Relaxed structures from a DFT study of an O vacancy near the interface of SiO2 on the polar faces of 4H-SiC

They can include metastable forms and reference structures, such as a clean host or a free molecule. Learned potentials proposed many of the starting structures, and made any amorphous part.

A periodic cell (C91H8O62Si120), relaxed in r2SCAN:
281
Lattice="11.0972 0 0 -0.4268 11.089 0 -0.8096 0.6209 25.9901" pbc="T T T"
O 8.445 6.476 0.255
C 4.101 4.635 0.494
C 9.581 5.724 0.516
C 4.965 1.661 0.635
C 1.019 5.242 0.553
C 3.147 7.649 0.609
C 7.984 1.075 0.735
C 6.038 6.936 0.7
C 8.241 9.117 0.702
C 10.88 0.061 0.76
C 1.935 2.362 0.756
C 7.107 3.937 0.764
C 0.175 8.262 0.797
C 5.295 9.848 0.791
C 2.33 10.571 0.756
C 10.106 2.914 0.856
Si 2.75 5.833 1.082
Si 3.661 2.907 1.23
Si 6.63 2.217 1.335
Si 5.771 5.164 1.277
Si 7.683 7.469 1.302
Si 4.81 8.129 1.345
Si 1.885 8.83 1.329
Si 7.017 10.384 1.272
Si 1.475 0.654 1.381
Si 0.671 3.57 1.35
Si 8.866 4.208 1.365
Si -0.104 6.517 1.388
Si 9.977 9.473 1.378
Si 4.041 11.074 1.36
Si 9.666 1.286 1.522
C 2.762 5.847 3.081
C 6.612 2.162 3.224
C 3.64 2.905 3.156
C 0.651 3.616 3.237
C 8.769 4.347 3.236
C 5.745 5.12 3.176
C 7.889 7.318 3.166
C 4.873 8.09 3.22
C 1.91 8.812 3.219
C 7.037 10.326 3.193
C 4.042 11.051 3.239
C 1.48 0.67 3.257
C 9.616 1.366 3.348
C -0.202 6.563 3.25
C 10.005 9.517 3.254
Si 5.327 3.396 3.831
Si 2.362 4.137 3.805
Si 7.46 5.589 3.811
Si 4.454 6.346 3.799
Si 1.513 7.072 3.828
Si 9.597 7.794 3.848
Si 6.593 8.58 3.82
Si 6.178 0.442 3.859
Si 3.195 1.189 3.854
Si 0.226 1.9 3.909
Si 8.317 2.629 3.881
Si 10.472 4.841 3.872
Si 3.607 9.322 3.864
Si 0.624 10.027 3.874
Si 8.732 10.741 3.909
C 5.325 3.384 5.734
C 2.357 4.13 5.723
C 7.458 5.597 5.714
C 4.462 6.344 5.711
C 1.504 7.075 5.731
C 9.594 7.8 5.742
C 6.601 8.563 5.721
C 6.178 0.422 5.752
C 3.192 1.178 5.756
C 0.213 1.902 5.786
C 8.309 2.632 5.762
C 10.459 4.848 5.754
C 3.613 9.311 5.757
C 0.628 10.031 5.768
C 8.732 10.749 5.784
Si 5.743 5.115 6.344
Si 7.877 7.324 6.346
Si 1.49 0.671 6.399
Si 9.59 1.395 6.381
Si 6.596 2.142 6.374
Si 3.624 2.898 6.38
Si 0.654 3.631 6.373
Si 8.741 4.363 6.358
Si 2.773 5.846 6.372
Si -0.205 6.577 6.356
Si 4.891 8.068 6.359
Si 1.914 8.799 6.383
Si 10.018 9.525 6.391
Si 7.022 10.277 6.392
Si 4.044 11.031 6.389
C 8.739 4.36 8.239
C 5.736 5.115 8.233
C -0.205 6.583 8.237
C 7.87 7.333 8.227
C 1.485 0.672 8.289
C 9.585 1.393 8.255
C 6.589 2.13 8.258
C 3.622 2.889 8.282
C 0.653 3.63 8.254
C 2.767 5.844 8.273
C 4.894 8.066 8.258
C 1.913 8.798 8.276
C 10.018 9.533 8.277
C 7.019 10.28 8.284
C 4.041 11.024 8.287
Si 10.046 3.109 8.847
Si 7.001 3.862 8.834
Si 9.17 6.115 8.822
Si 7.881 0.919 8.914
Si 4.889 1.655 8.939
Si 1.917 2.403 8.924
Si 4.042 4.611 8.914
Si 1.06 5.348 8.907
Si 6.171 6.833 8.883
Si 3.195 7.567 8.914
Si 0.204 8.3 8.9
Si 8.302 9.046 8.9
Si 5.314 9.785 8.922
Si 2.337 10.524 8.916
Si -0.658 11.266 8.906
C 10.054 3.096 10.711
C 6.989 3.85 10.688
C 9.165 6.12 10.674
C 7.881 0.923 10.827
C 1.911 2.409 10.833
C 4.042 4.609 10.825
C 1.055 5.343 10.82
C 6.169 6.831 10.785
C 3.196 7.568 10.823
C 0.197 8.295 10.792
C 8.298 9.046 10.798
C 5.311 9.784 10.829
C 2.33 10.524 10.807
C -0.664 11.274 10.801
C 4.883 1.651 10.871
Si 8.736 4.356 11.108
Si 1.475 0.675 11.417
Si 5.774 5.093 11.394
Si -0.255 6.561 11.4
Si 7.884 7.299 11.392
Si 1.899 8.799 11.424
Si 10.016 9.542 11.401
Si 7.022 10.28 11.447
Si 9.59 1.426 11.456
Si 6.609 2.165 11.455
Si 3.604 2.9 11.506
Si 0.607 3.622 11.46
Si 2.768 5.843 11.459
Si 4.904 8.06 11.469
Si 4.023 10.998 11.487
C 8.739 4.338 12.833
C 1.476 0.674 13.277
C 5.815 5.079 13.278
C -0.285 6.532 13.304
C 7.9 7.27 13.291
C 1.877 8.794 13.3
C 10.015 9.557 13.272
C 7.019 10.28 13.34
C 9.584 1.451 13.438
C 6.62 2.176 13.389
C 0.565 3.623 13.417
C 2.783 5.856 13.367
C 4.918 8.053 13.417
C 4.017 10.979 13.413
C 3.582 2.916 13.476
Si 7.636 5.437 13.809
Si 8.356 2.878 13.891
Si 10.196 4.792 13.861
Si 4.553 6.296 13.935
Si 1.42 7.071 13.904
Si 9.596 7.813 13.856
Si 0.615 10.041 13.896
Si 8.729 10.776 13.941
Si 6.166 0.43 13.977
Si 3.159 1.142 13.985
Si 0.225 1.87 14.005
Si 5.348 3.411 13.973
Si 6.662 8.526 13.975
Si 3.553 9.214 14.045
Si 2.246 4.192 14.052
C 8.72 4.406 15.159
H 1.257 7.143 15.351
O 9.539 7.944 15.488
O 0.659 10.201 15.545
O 6.042 0.453 15.594
O 2.943 1.012 15.62
O 5.51 3.62 15.606
O 4.787 6.158 15.567
O 6.989 8.563 15.61
O 8.735 10.518 15.575
O 0.422 1.651 15.67
O 1.987 4.473 15.67
O 3.313 8.941 15.664
Si 8.489 9.006 16.143
Si 1.513 0.529 16.248
H 8.7 4.447 16.246
Si 5.179 4.907 16.535
H 10.374 1.752 17.084
Si 2.39 5.123 17.108
O 2.436 6.739 17.101
Si 3.059 8.24 17.122
Si 6.194 0.762 17.159
O 7.416 1.804 17.335
O 3.871 4.557 17.421
O 6.268 5.276 17.667
O 8.763 8.948 17.711
O 4.853 1.463 17.766
O 4.519 8.184 17.798
O 9.99 1.522 17.942
O 6.06 10.413 17.865
O 1.175 11.468 17.855
O 2.058 9.081 18.082
O 1.485 4.581 18.336
Si 8.589 2.147 18.396
O 8.721 3.765 18.562
Si 5.568 9.069 18.634
O 8.951 6.47 18.723
Si 8.378 7.975 18.941
O 6.765 8.054 19.019
Si 1.453 10.293 18.974
Si 4.535 2.225 19.169
O 2.978 2.632 19.334
Si 5.874 5.041 19.264
O 5.483 3.484 19.43
Si 8.695 5.072 19.522
Si 1.848 3.727 19.68
H 4.817 5.934 19.729
O 8.153 1.417 19.775
O 0.08 9.948 19.756
O 4.862 9.556 19.99
O 0.493 3.005 20.205
O 7.213 5.24 20.154
O 2.506 10.657 20.172
O 4.954 1.165 20.308
O 8.999 8.579 20.289
O 9.775 4.865 20.704
Si 4.055 10.76 20.677
O 2.352 4.716 20.898
Si 10.051 9.645 20.883
Si 8.648 1.143 21.282
Si -0.544 3.58 21.328
O 9.24 10.971 21.336
O 9.482 2.46 21.741
O 0.819 6.628 21.9
O 7.325 0.917 22.201
Si 1.572 5.228 22.235
O -0.408 8.943 22.2
O 4.504 10.66 22.231
O 0.402 4.125 22.548
Si 0.135 7.639 22.96
Si 5.6 11.528 23.066
O 2.483 5.506 23.551
O 5.204 1.587 23.815
O 10.094 6.902 23.875
O 1.272 8.003 24.028
O 4.144 3.732 24.197
O 3.989 8.261 24.235
O 6.688 8.287 24.243
O 9.822 1.993 24.312
O 9.208 4.512 24.345
O 5.071 6.036 24.309
O 8.716 10.36 24.328
O 6.15 10.694 24.321
O 0.03 11.187 24.332
O 2.601 1.65 24.381
O 2.478 10.208 24.351
Si 3.688 5.195 24.606
Si 4.079 2.241 24.741
Si 5.335 7.557 24.817
Si 2.523 8.651 24.773
Si 7.304 9.705 24.832
Si 1.521 11.359 24.91
Si 9.663 11.586 24.887
Si 8.923 3.088 25.11
Si 9.894 5.845 25.097
O 7.513 2.158 25.328
H 1.05 2.993 25.651
H 6.319 4.534 25.659
H -0.65 8.855 25.691
H 4.461 10.48 25.69

A periodic cell (C91H8O62Si120), relaxed in r2SCAN:
281
Lattice="11.0972 0 0 -0.4268 11.089 0 -0.8096 0.6209 25.9901" pbc="T T T"
C 4.042 4.642 0.477
C 0.852 5.319 0.497
C 4.93 1.644 0.643
C 3.181 7.649 0.595
C 7.965 1.05 0.722
C 1.876 2.402 0.746
C 6.163 6.867 0.705
C 8.283 9.033 0.709
C 10.854 0.109 0.768
C 9.996 3.031 0.841
C 7.023 3.897 0.772
C 0.187 8.29 0.805
C 5.309 9.824 0.784
C 2.32 10.584 0.756
C 9.168 6.07 0.859
Si 2.679 5.859 1.045
Si 3.619 2.907 1.223
Si 6.596 2.18 1.337
Si 0.588 3.625 1.316
Si 5.724 5.138 1.286
Si 4.881 8.089 1.332
Si 1.901 8.834 1.326
Si 7.038 10.327 1.266
Si 1.456 0.678 1.379
Si 8.72 4.316 1.414
Si -0.23 6.58 1.427
Si 7.852 7.328 1.362
Si 9.988 9.5 1.385
Si 4.038 11.053 1.361
Si 9.625 1.351 1.513
C 3.615 2.907 3.15
C 2.727 5.852 3.06
C 6.593 2.155 3.227
C 0.616 3.637 3.217
C 5.719 5.116 3.185
C 7.871 7.325 3.24
C 4.875 8.079 3.211
C 1.905 8.816 3.218
C 7.035 10.317 3.19
C 4.034 11.044 3.238
C 1.466 0.681 3.255
C 9.596 1.385 3.341
C 8.724 4.357 3.277
C -0.22 6.578 3.281
C 10 9.525 3.262
Si 3.183 1.188 3.849
Si 5.305 3.391 3.832
Si 2.332 4.142 3.791
Si 4.429 6.344 3.792
Si 1.495 7.078 3.831
Si 6.588 8.576 3.836
Si 6.17 0.434 3.857
Si 0.208 1.915 3.899
Si 8.293 2.633 3.894
Si 10.441 4.853 3.882
Si 7.428 5.599 3.855
Si 9.582 7.807 3.885
Si 3.604 9.314 3.858
Si 0.619 10.035 3.874
Si 8.725 10.751 3.905
C 5.31 3.384 5.735
C 2.339 4.134 5.714
C 7.435 5.6 5.745
C 4.444 6.346 5.708
C 1.492 7.079 5.734
C 6.586 8.57 5.734
C 6.168 0.421 5.751
C 3.182 1.179 5.752
C 0.199 1.909 5.779
C 8.292 2.634 5.772
C 10.44 4.854 5.762
C 9.583 7.81 5.768
C 3.604 9.31 5.753
C 0.62 10.036 5.769
C 8.722 10.756 5.782
Si 1.479 0.677 6.395
Si 9.578 1.401 6.382
Si 6.581 2.142 6.377
Si 3.608 2.9 6.376
Si 0.638 3.637 6.373
Si 8.724 4.365 6.37
Si 5.721 5.116 6.353
Si 2.758 5.849 6.371
Si -0.217 6.582 6.365
Si 7.861 7.332 6.362
Si 4.879 8.069 6.362
Si 1.905 8.803 6.383
Si 10.01 9.535 6.398
Si 7.012 10.281 6.396
Si 4.034 11.031 6.386
C 8.729 4.363 8.247
C 5.722 5.117 8.239
C -0.214 6.586 8.244
C 7.86 7.337 8.238
C 1.476 0.676 8.287
C 9.576 1.397 8.256
C 6.578 2.132 8.259
C 3.61 2.892 8.279
C 0.643 3.634 8.254
C 2.756 5.846 8.273
C 4.883 8.067 8.26
C 1.904 8.801 8.275
C 10.01 9.54 8.282
C 7.011 10.284 8.287
C 4.032 11.026 8.284
Si 6.989 3.864 8.837
Si 9.161 6.119 8.828
Si 7.872 0.923 8.916
Si 4.879 1.657 8.937
Si 1.907 2.406 8.922
Si 10.038 3.112 8.85
Si 4.03 4.613 8.915
Si 1.051 5.351 8.909
Si 6.161 6.836 8.888
Si 3.186 7.57 8.914
Si 0.196 8.305 8.902
Si 8.295 9.05 8.905
Si 5.305 9.788 8.921
Si 2.328 10.528 8.914
Si -0.666 11.271 8.909
C 10.049 3.099 10.713
C 6.982 3.853 10.689
C 9.16 6.123 10.678
C 7.876 0.926 10.828
C 1.905 2.412 10.831
C 4.035 4.612 10.825
C 1.049 5.346 10.821
C 6.163 6.833 10.787
C 3.19 7.571 10.822
C 0.191 8.298 10.794
C 8.294 9.048 10.8
C 5.307 9.787 10.827
C 2.324 10.527 10.804
C -0.67 11.277 10.802
C 4.877 1.654 10.868
Si 8.73 4.358 11.109
Si 1.47 0.678 11.415
Si 5.768 5.096 11.394
Si -0.26 6.564 11.402
Si 7.879 7.302 11.394
Si 1.894 8.802 11.423
Si 10.011 9.546 11.403
Si 7.018 10.282 11.445
Si 9.585 1.429 11.458
Si 6.603 2.167 11.454
Si 3.598 2.903 11.503
Si 0.601 3.624 11.46
Si 2.762 5.847 11.458
Si 4.899 8.063 11.468
Si 4.019 11.001 11.483
C 8.736 4.34 12.834
C 1.474 0.678 13.274
C 5.812 5.081 13.277
C -0.287 6.535 13.306
C 7.898 7.272 13.292
C 1.876 8.797 13.299
C 10.014 9.559 13.274
C 7.019 10.28 13.335
C 9.582 1.453 13.44
C 6.617 2.177 13.388
C 0.562 3.626 13.416
C 2.781 5.86 13.366
C 4.916 8.055 13.413
C 4.017 10.981 13.408
C 3.58 2.92 13.468
Si 7.633 5.439 13.809
Si 8.353 2.88 13.891
Si 10.193 4.794 13.861
Si 4.551 6.299 13.932
Si 1.418 7.074 13.904
Si 9.594 7.816 13.857
Si 0.615 10.045 13.895
Si 8.727 10.778 13.942
Si 6.168 0.428 13.97
Si 3.16 1.147 13.974
Si 0.224 1.874 14.003
Si 5.345 3.412 13.969
Si 2.245 4.195 14.047
Si 6.66 8.527 13.973
Si 3.554 9.216 14.041
C 8.716 4.408 15.16
H 1.257 7.148 15.351
O 9.537 7.946 15.489
O 0.667 10.208 15.543
O 6.064 0.433 15.587
O 2.953 1.023 15.607
O 5.509 3.62 15.603
O 4.789 6.161 15.563
O 6.986 8.563 15.608
O 8.732 10.518 15.576
O 0.428 1.657 15.666
O 1.993 4.476 15.665
O 3.323 8.941 15.66
Si 8.485 9.006 16.144
Si 1.527 0.539 16.236
H 8.696 4.448 16.246
Si 5.184 4.91 16.529
H 10.393 1.74 17.091
Si 2.396 5.126 17.102
O 2.437 6.742 17.101
Si 3.077 8.237 17.117
Si 6.224 0.735 17.151
O 7.444 1.776 17.335
O 3.878 4.565 17.418
O 4.881 1.433 17.748
O 6.276 5.273 17.66
O 8.758 8.947 17.712
O 4.542 8.165 17.785
O 1.211 11.485 17.839
O 6.087 10.39 17.862
O 10.014 1.509 17.951
O 2.092 9.093 18.078
O 1.494 4.567 18.324
Si 8.61 2.132 18.398
O 8.73 3.754 18.541
Si 5.58 9.052 18.633
O 8.951 6.464 18.712
Si 8.39 7.972 18.944
O 6.778 8.048 19.045
Si 1.477 10.31 18.954
Si 4.55 2.2 19.141
O 2.982 2.571 19.259
Si 5.879 5.028 19.255
O 5.477 3.473 19.408
Si 8.701 5.061 19.501
Si 1.877 3.677 19.638
H 4.831 5.926 19.728
O 0.074 9.985 19.684
O 8.176 1.417 19.787
O 4.854 9.545 19.975
O 7.222 5.214 20.143
O 0.514 2.986 20.18
O 2.508 10.659 20.177
O 4.969 1.157 20.295
O 9.038 8.572 20.284
O 9.794 4.859 20.67
Si 4.064 10.755 20.671
Si 10.092 9.657 20.843
O 2.458 4.615 20.858
Si 8.679 1.141 21.294
Si -0.515 3.586 21.298
O 9.265 10.959 21.342
O 9.526 2.457 21.74
O 1.089 6.672 21.72
Si 1.673 5.213 22.149
O -0.255 8.956 22.103
O 7.355 0.918 22.221
O 4.532 10.652 22.219
O 0.445 4.182 22.479
Si 0.337 7.632 22.785
Si 5.63 11.497 23.077
O 2.521 5.458 23.511
O -0.78 6.744 23.542
O 5.214 1.522 23.861
O 1.382 7.981 23.953
O 4.199 3.712 24.221
O 9.808 2.01 24.328
O 9.254 4.491 24.281
O 5.062 6.031 24.294
O 6.768 8.208 24.308
O 4.07 8.315 24.277
O 8.74 10.358 24.339
O 6.183 10.613 24.298
O 0.026 11.213 24.337
O 2.599 1.662 24.373
O 2.482 10.223 24.351
Si 3.695 5.171 24.596
Si 4.085 2.219 24.752
Si 5.378 7.528 24.832
Si 2.574 8.666 24.761
Si 7.351 9.657 24.846
Si 9.92 5.904 24.851
Si 1.519 11.371 24.909
Si 9.658 11.605 24.896
Si 8.893 3.119 25.096
O 7.496 2.155 25.315
O 8.606 6.713 25.416
H 1.012 3.011 25.638
H 6.266 4.503 25.668
H -0.649 8.865 25.699
H 4.48 10.466 25.683

A periodic cell (C91H8O62Si120, charge +1, net moment 1 μB), relaxed in r2SCAN:
281
Lattice="11.0972 0 0 -0.4268 11.089 0 -0.8096 0.6209 25.9901" pbc="T T T"
C 4.042 4.642 0.473
C 0.852 5.32 0.493
C 4.929 1.644 0.64
C 3.18 7.649 0.591
C 7.966 1.052 0.714
C 1.875 2.403 0.741
C 6.163 6.867 0.701
C 8.283 9.033 0.705
C 10.854 0.11 0.764
C 9.995 3.032 0.837
C 7.022 3.898 0.769
C 0.187 8.291 0.8
C 5.307 9.825 0.78
C 2.319 10.585 0.751
C 9.168 6.07 0.853
Si 2.678 5.86 1.037
Si 3.618 2.909 1.216
Si 6.592 2.181 1.331
Si 0.587 3.627 1.309
Si 5.721 5.139 1.279
Si 4.879 8.09 1.326
Si 1.901 8.835 1.319
Si 7.036 10.328 1.259
Si 1.455 0.679 1.373
Si 8.718 4.315 1.409
Si -0.229 6.581 1.42
Si 7.849 7.33 1.357
Si 9.986 9.501 1.379
Si 4.035 11.054 1.355
Si 9.625 1.353 1.508
C 3.615 2.907 3.147
C 2.728 5.851 3.058
C 6.593 2.154 3.223
C 0.616 3.637 3.213
C 5.719 5.115 3.181
C 7.872 7.324 3.237
C 4.875 8.078 3.208
C 1.905 8.816 3.214
C 7.035 10.317 3.186
C 4.034 11.044 3.235
C 1.466 0.681 3.252
C 9.597 1.385 3.338
C 8.724 4.357 3.274
C -0.22 6.578 3.277
C 10 9.525 3.259
Si 3.181 1.189 3.846
Si 5.303 3.393 3.828
Si 2.331 4.144 3.788
Si 4.427 6.345 3.788
Si 1.495 7.08 3.827
Si 6.587 8.577 3.832
Si 6.168 0.434 3.854
Si 0.208 1.917 3.895
Si 8.292 2.634 3.89
Si 10.441 4.854 3.878
Si 7.427 5.6 3.852
Si 9.58 7.808 3.881
Si 3.602 9.315 3.854
Si 0.618 10.036 3.87
Si 8.723 10.752 3.901
C 6.169 0.42 5.748
C 5.31 3.383 5.732
C 2.34 4.133 5.713
C 7.436 5.6 5.743
C 4.445 6.345 5.706
C 1.494 7.079 5.731
C 6.587 8.569 5.731
C 3.183 1.178 5.75
C 0.201 1.909 5.778
C 8.293 2.633 5.769
C 10.441 4.853 5.759
C 9.584 7.809 5.765
C 3.606 9.309 5.75
C 0.621 10.035 5.766
C 8.723 10.756 5.78
Si 1.481 0.675 6.394
Si 9.581 1.399 6.381
Si 6.583 2.139 6.375
Si 3.61 2.898 6.375
Si 0.64 3.635 6.372
Si 8.726 4.364 6.367
Si 5.724 5.114 6.351
Si 2.76 5.847 6.37
Si -0.214 6.581 6.363
Si 7.864 7.33 6.36
Si 4.881 8.067 6.361
Si 1.908 8.801 6.381
Si 10.013 9.533 6.396
Si 7.014 10.28 6.395
Si 4.036 11.029 6.384
C 8.729 4.363 8.245
C 5.722 5.117 8.237
C -0.213 6.586 8.242
C 7.86 7.337 8.236
C 1.476 0.676 8.286
C 9.576 1.396 8.255
C 6.578 2.131 8.258
C 3.61 2.891 8.278
C 0.643 3.634 8.254
C 2.757 5.846 8.272
C 4.883 8.067 8.259
C 1.905 8.801 8.274
C 10.01 9.54 8.281
C 7.012 10.284 8.286
C 4.032 11.025 8.283
Si 6.991 3.861 8.838
Si 9.163 6.118 8.828
Si 7.874 0.921 8.919
Si 4.881 1.655 8.94
Si 1.909 2.404 8.925
Si 10.039 3.11 8.853
Si 4.032 4.611 8.918
Si 1.054 5.35 8.912
Si 6.163 6.834 8.889
Si 3.188 7.568 8.916
Si 0.199 8.303 8.903
Si 8.297 9.049 8.907
Si 5.307 9.786 8.923
Si 2.331 10.526 8.916
Si -0.663 11.269 8.911
C 10.05 3.097 10.716
C 6.981 3.852 10.689
C 9.16 6.123 10.677
C 7.877 0.926 10.828
C 1.905 2.413 10.831
C 4.035 4.612 10.825
C 1.05 5.346 10.821
C 6.163 6.833 10.786
C 3.191 7.571 10.822
C 0.192 8.298 10.793
C 8.294 9.048 10.8
C 5.307 9.787 10.827
C 2.325 10.528 10.804
C -0.67 11.278 10.802
C 4.877 1.654 10.869
Si 8.726 4.362 11.112
Si 1.469 0.68 11.42
Si 5.766 5.098 11.399
Si -0.261 6.566 11.408
Si 7.877 7.304 11.399
Si 1.893 8.804 11.429
Si 10.009 9.547 11.408
Si 9.583 1.43 11.467
Si 6.602 2.169 11.461
Si 3.597 2.906 11.511
Si 0.6 3.627 11.468
Si 2.761 5.849 11.465
Si 4.897 8.065 11.475
Si 7.016 10.284 11.451
Si 4.017 11.002 11.49
C 8.74 4.336 12.835
C 1.476 0.677 13.275
C 5.815 5.08 13.277
C -0.286 6.534 13.307
C 7.9 7.27 13.293
C 1.877 8.797 13.301
C 10.015 9.559 13.275
C 7.02 10.279 13.337
C 9.583 1.452 13.442
C 6.618 2.177 13.39
C 0.564 3.625 13.417
C 2.783 5.86 13.368
C 4.918 8.055 13.414
C 4.018 10.98 13.409
C 3.581 2.92 13.47
Si 7.634 5.439 13.814
Si 8.352 2.88 13.899
Si 10.193 4.795 13.868
Si 4.553 6.299 13.939
Si 1.418 7.075 13.912
Si 9.594 7.816 13.864
Si 0.615 10.046 13.901
Si 8.726 10.777 13.949
Si 6.167 0.428 13.978
Si 3.16 1.147 13.981
Si 0.225 1.874 14.011
Si 5.346 3.413 13.977
Si 6.66 8.527 13.98
Si 3.553 9.216 14.049
Si 2.244 4.197 14.056
C 8.714 4.41 15.163
H 1.255 7.149 15.357
O 9.537 7.946 15.492
O 0.667 10.211 15.545
O 6.062 0.433 15.591
O 2.953 1.022 15.61
O 5.513 3.623 15.605
O 4.795 6.161 15.564
O 6.988 8.562 15.61
O 8.732 10.517 15.579
O 0.431 1.659 15.668
O 1.986 4.479 15.667
O 3.321 8.938 15.662
Si 1.528 0.54 16.246
H 8.693 4.45 16.249
Si 8.486 9.005 16.154
Si 5.185 4.911 16.538
H 10.401 1.756 17.11
Si 2.393 5.126 17.109
O 2.436 6.742 17.098
Si 3.077 8.237 17.126
Si 6.226 0.734 17.159
O 7.448 1.775 17.331
O 3.874 4.562 17.415
O 6.276 5.275 17.666
O 8.759 8.946 17.718
O 4.883 1.431 17.752
O 4.543 8.165 17.786
O 1.211 11.487 17.844
O 6.091 10.385 17.861
O 10.013 1.505 17.96
O 2.089 9.096 18.078
O 1.49 4.565 18.326
Si 8.608 2.134 18.402
O 8.731 3.755 18.537
Si 5.582 9.051 18.637
O 8.952 6.464 18.711
O 6.778 8.045 19.047
Si 8.39 7.969 18.952
Si 1.474 10.309 18.961
Si 4.551 2.199 19.146
O 2.982 2.571 19.258
Si 5.882 5.028 19.264
O 5.478 3.473 19.408
Si 8.704 5.061 19.501
Si 1.877 3.673 19.641
H 4.832 5.926 19.735
O 0.069 9.987 19.683
O 8.168 1.421 19.789
O 4.852 9.546 19.975
O 7.226 5.212 20.147
O 0.515 2.981 20.184
O 2.505 10.657 20.183
O 4.966 1.157 20.301
O 9.038 8.57 20.291
O 9.798 4.858 20.668
Si 4.062 10.754 20.674
Si 10.089 9.66 20.844
O 2.458 4.615 20.859
Si 8.676 1.143 21.293
Si -0.514 3.584 21.299
O 9.261 10.961 21.343
O 9.524 2.458 21.742
O 1.089 6.674 21.719
Si 1.67 5.214 22.146
O -0.253 8.964 22.104
O 7.354 0.919 22.225
O 4.53 10.648 22.222
O 0.443 4.184 22.482
Si 0.336 7.636 22.779
Si 5.629 11.495 23.074
O 2.518 5.462 23.51
O -0.786 6.75 23.537
O 5.216 1.519 23.865
O 1.375 7.98 23.956
O 4.201 3.713 24.219
O 9.806 2.01 24.326
O 9.25 4.492 24.277
O 5.065 6.029 24.293
O 6.771 8.205 24.306
O 4.07 8.313 24.273
O 2.485 10.223 24.349
O 8.741 10.355 24.337
O 6.181 10.613 24.3
O 0.026 11.21 24.333
O 2.596 1.665 24.371
Si 3.695 5.172 24.587
Si 4.084 2.218 24.744
Si 9.917 5.905 24.839
Si 5.379 7.527 24.823
Si 2.573 8.665 24.752
Si 7.351 9.656 24.838
Si 1.519 11.371 24.9
Si 9.658 11.603 24.888
Si 8.892 3.119 25.088
O 7.494 2.154 25.314
O 8.603 6.71 25.415
H 1.012 3.011 25.633
H 6.265 4.503 25.665
H -0.649 8.866 25.694
H 4.48 10.465 25.679
